Relaxed structures from a DFT study of SiFCH3 adsorbed on Si-terminated MnP-type RhSi(011) (axes b < a < c)

They can include metastable forms and reference structures, such as a clean host or a free molecule. Learned potentials proposed many of the starting structures, and made any amorphous part.

A slab (CFH3Rh48Si49), relaxed in rev-vdW-DF2 with the first 48 atoms held:
102
Lattice="13.2151 0 0 -5.5688 11.9845 0 0 0 25" pbc="T T F"
Si 12.645 1.027 6
Si 5.431 1.414 6
Si 7.949 4.023 6
Si 0.735 4.41 6
Si 3.253 7.019 6
Si 9.255 7.406 6
Si -1.443 10.016 6
Si 4.559 10.403 6
Rh 10.353 0.718 6.726
Rh 1.421 2.201 6.726
Rh 5.657 3.714 6.726
Rh 9.94 5.197 6.726
Rh 0.961 6.71 6.726
Rh 5.244 8.194 6.726
Rh -3.735 9.707 6.726
Rh 0.548 11.19 6.726
Rh 3.475 0.243 6.992
Rh 7.711 1.756 6.992
Rh -1.221 3.239 6.992
Rh 3.015 4.752 6.992
Rh 7.298 6.235 6.992
Rh -1.681 7.748 6.992
Rh 2.602 9.231 6.992
Rh 6.838 10.744 6.992
Si 3.701 2.543 7.718
Si 9.702 2.93 7.718
Si -0.995 5.539 7.718
Si 5.006 5.926 7.718
Si 7.524 8.535 7.718
Si 0.31 8.922 7.718
Si 2.828 11.531 7.718
Si -4.386 11.918 7.718
Si 0.161 2.173 8.795
Si 6.162 2.559 8.795
Si 8.68 5.169 8.795
Si 1.466 5.556 8.795
Si 3.984 8.165 8.795
Si -3.23 8.552 8.795
Si -0.712 11.161 8.795
Si 5.289 11.548 8.795
Rh 6.848 0.35 9.521
Rh 11.084 1.863 9.521
Rh 2.152 3.346 9.521
Rh 6.388 4.859 9.521
Rh -2.544 6.343 9.521
Rh 1.692 7.856 9.521
Rh 5.975 9.339 9.521
Rh -3.004 10.852 9.521
Rh 4.221 1.396 9.739
Rh 8.443 2.923 9.739
Rh -0.477 4.389 9.728
Rh 3.749 5.918 9.737
Rh 3.351 10.379 9.734
Rh 7.571 11.916 9.729
Rh 8.057 7.418 9.777
Rh -0.952 8.892 9.771
Si 8.251 9.725 10.443
Si 9.125 0.706 10.481
Si 1.932 1.091 10.49
Si 4.427 3.708 10.486
Si 10.454 4.072 10.47
Si -0.249 6.684 10.47
Si 5.755 7.067 10.504
Si 1.067 10.072 10.482
Si 9.425 6.434 11.633
Si -2.368 9.807 11.629
Si 5.619 0.471 11.665
Si 11.713 0.778 11.661
Si 0.924 3.477 11.662
Si 7.001 3.798 11.666
Si 2.315 6.799 11.662
Si 4.751 9.438 11.665
Rh 6.863 10.539 12.239
Rh 3.318 0.17 12.288
Rh 7.717 1.581 12.27
Rh -1.372 3.149 12.254
Rh 3.008 4.592 12.274
Rh 7.139 6.154 12.309
Rh 2.452 9.162 12.284
Rh -1.759 7.591 12.447
Rh 0.719 1.171 12.507
Rh 5.008 2.642 12.503
Rh 9.239 4.149 12.487
Rh 0.293 5.662 12.514
Rh 4.54 7.16 12.524
Rh -0.152 10.152 12.494
Rh 4.154 11.617 12.495
Rh 8.85 8.596 12.612
Si 9.947 1.935 13.039
Si 2.711 2.354 13.047
Si -1.984 5.286 13.041
Si -4.156 10.953 13.023
Si 1.844 11.34 13.039
Si 5.239 4.94 13.062
Si 0.569 7.952 13.052
Si 6.53 8.324 13.091
Si -2.898 8.144 14.416
H -1.872 10.291 15.142
F 9.822 6.921 15.371
C -2.251 9.393 15.651
H -1.43 8.935 16.226
H -3.047 9.677 16.356

A slab (CFH3Rh48Si49), relaxed in rev-vdW-DF2 with the first 48 atoms held:
102
Lattice="13.2151 0 0 -5.5688 11.9845 0 0 0 25" pbc="T T F"
Si 12.645 1.027 6
Si 5.431 1.414 6
Si 7.949 4.023 6
Si 0.735 4.41 6
Si 3.253 7.019 6
Si 9.255 7.406 6
Si -1.443 10.016 6
Si 4.559 10.403 6
Rh 10.353 0.718 6.726
Rh 1.421 2.201 6.726
Rh 5.657 3.714 6.726
Rh 9.94 5.197 6.726
Rh 0.961 6.71 6.726
Rh 5.244 8.194 6.726
Rh -3.735 9.707 6.726
Rh 0.548 11.19 6.726
Rh 3.475 0.243 6.992
Rh 7.711 1.756 6.992
Rh -1.221 3.239 6.992
Rh 3.015 4.752 6.992
Rh 7.298 6.235 6.992
Rh -1.681 7.748 6.992
Rh 2.602 9.231 6.992
Rh 6.838 10.744 6.992
Si 3.701 2.543 7.718
Si 9.702 2.93 7.718
Si -0.995 5.539 7.718
Si 5.006 5.926 7.718
Si 7.524 8.535 7.718
Si 0.31 8.922 7.718
Si 2.828 11.531 7.718
Si -4.386 11.918 7.718
Si 0.161 2.173 8.795
Si 6.162 2.559 8.795
Si 8.68 5.169 8.795
Si 1.466 5.556 8.795
Si 3.984 8.165 8.795
Si -3.23 8.552 8.795
Si -0.712 11.161 8.795
Si 5.289 11.548 8.795
Rh 6.848 0.35 9.521
Rh 11.084 1.863 9.521
Rh 2.152 3.346 9.521
Rh 6.388 4.859 9.521
Rh -2.544 6.343 9.521
Rh 1.692 7.856 9.521
Rh 5.975 9.339 9.521
Rh -3.004 10.852 9.521
Rh 4.22 1.393 9.727
Rh 8.445 2.922 9.737
Rh 8.047 7.383 9.735
Rh -0.948 8.92 9.728
Rh 3.349 10.385 9.738
Rh 7.571 11.912 9.739
Rh -0.463 4.421 9.777
Rh 3.744 5.896 9.774
Si -0.269 6.73 10.441
Si 9.123 0.712 10.485
Si 1.935 1.076 10.469
Si 4.447 3.688 10.47
Si 10.453 4.069 10.506
Si 5.763 7.076 10.484
Si 8.252 9.695 10.481
Si 1.059 10.079 10.49
Si 0.905 3.437 11.632
Si 2.325 6.81 11.63
Si 5.621 0.48 11.662
Si 11.697 0.805 11.666
Si 7.013 3.805 11.662
Si 9.448 6.444 11.666
Si 4.746 9.46 11.664
Si -2.375 9.765 11.661
Rh -1.655 7.545 12.24
Rh 3.325 0.152 12.251
Rh 7.704 1.596 12.272
Rh -1.377 3.158 12.322
Rh 7.149 6.167 12.286
Rh 2.444 9.159 12.282
Rh 6.844 10.571 12.269
Rh 0.72 1.152 12.49
Rh 4.991 2.668 12.512
Rh 9.238 4.164 12.525
Rh 2.934 4.593 12.453
Rh 4.543 7.156 12.492
Rh 8.85 8.622 12.496
Rh -0.153 10.16 12.508
Rh 4.136 11.631 12.502
Rh 0.33 5.602 12.604
Si 2.716 2.288 13.032
Si 0.545 7.957 13.032
Si 6.54 8.344 13.039
Si -4.141 10.923 13.039
Si 1.838 11.342 13.046
Si 9.936 1.943 13.063
Si 5.264 4.958 13.055
Si -1.99 5.332 13.088
Si 1.76 5.114 14.415
H 0.703 3.044 15.291
F 2.382 6.349 15.273
C 1.174 3.929 15.742
H 2.018 3.616 16.378
H 0.435 4.438 16.379

A slab (CFH3Rh48Si49), relaxed in rev-vdW-DF2 with the first 48 atoms held:
102
Lattice="13.2151 0 0 -5.5688 11.9845 0 0 0 25" pbc="T T F"
Si 12.645 1.027 6
Si 5.431 1.414 6
Si 7.949 4.023 6
Si 0.735 4.41 6
Si 3.253 7.019 6
Si 9.255 7.406 6
Si -1.443 10.016 6
Si 4.559 10.403 6
Rh 10.353 0.718 6.726
Rh 1.421 2.201 6.726
Rh 5.657 3.714 6.726
Rh 9.94 5.197 6.726
Rh 0.961 6.71 6.726
Rh 5.244 8.194 6.726
Rh -3.735 9.707 6.726
Rh 0.548 11.19 6.726
Rh 3.475 0.243 6.992
Rh 7.711 1.756 6.992
Rh -1.221 3.239 6.992
Rh 3.015 4.752 6.992
Rh 7.298 6.235 6.992
Rh -1.681 7.748 6.992
Rh 2.602 9.231 6.992
Rh 6.838 10.744 6.992
Si 3.701 2.543 7.718
Si 9.702 2.93 7.718
Si -0.995 5.539 7.718
Si 5.006 5.926 7.718
Si 7.524 8.535 7.718
Si 0.31 8.922 7.718
Si 2.828 11.531 7.718
Si -4.386 11.918 7.718
Si 0.161 2.173 8.795
Si 6.162 2.559 8.795
Si 8.68 5.169 8.795
Si 1.466 5.556 8.795
Si 3.984 8.165 8.795
Si -3.23 8.552 8.795
Si -0.712 11.161 8.795
Si 5.289 11.548 8.795
Rh 6.848 0.35 9.521
Rh 11.084 1.863 9.521
Rh 2.152 3.346 9.521
Rh 6.388 4.859 9.521
Rh -2.544 6.343 9.521
Rh 1.692 7.856 9.521
Rh 5.975 9.339 9.521
Rh -3.004 10.852 9.521
Rh 4.224 1.396 9.736
Rh 8.445 2.925 9.738
Rh -0.473 4.385 9.719
Rh 3.744 5.914 9.734
Rh 8.052 7.387 9.729
Rh -0.951 8.907 9.744
Rh 3.349 10.382 9.731
Rh 7.57 11.906 9.735
Si 9.129 0.706 10.486
Si 1.932 1.08 10.484
Si 4.424 3.704 10.484
Si 10.466 4.083 10.484
Si -0.274 6.688 10.467
Si 5.757 7.075 10.473
Si 8.257 9.689 10.484
Si 1.063 10.069 10.472
Si -2.384 9.811 11.644
Si 5.617 0.468 11.667
Si 11.706 0.783 11.667
Si 0.91 3.459 11.658
Si 6.998 3.776 11.659
Si 9.478 6.398 11.67
Si 2.301 6.773 11.663
Si 4.743 9.447 11.661
Rh -1.388 3.14 12.246
Rh 7.144 6.154 12.24
Rh 3.321 0.172 12.277
Rh 7.714 1.568 12.264
Rh 3.004 4.579 12.264
Rh -1.748 7.613 12.286
Rh 2.44 9.141 12.256
Rh 6.845 10.554 12.261
Rh 0.72 1.162 12.5
Rh 5.01 2.644 12.507
Rh 9.221 4.135 12.455
Rh 0.258 5.62 12.467
Rh 4.54 7.152 12.489
Rh 8.852 8.629 12.509
Rh -0.154 10.149 12.483
Rh 4.147 11.617 12.503
Si 2.705 2.348 13.042
Si 5.244 4.948 13.041
Si 0.539 7.919 13.015
Si 6.542 8.323 13.028
Si 1.841 11.321 13.035
Si 9.945 1.939 13.066
Si -4.152 10.94 13.053
Si -2.003 5.215 13.347
Si -2.261 7.156 14.575
F 9.462 7.487 15.153
H -0.12 7.224 15.847
C -1.131 7.632 15.993
H -1.059 8.727 16.082
H -1.546 7.232 16.931
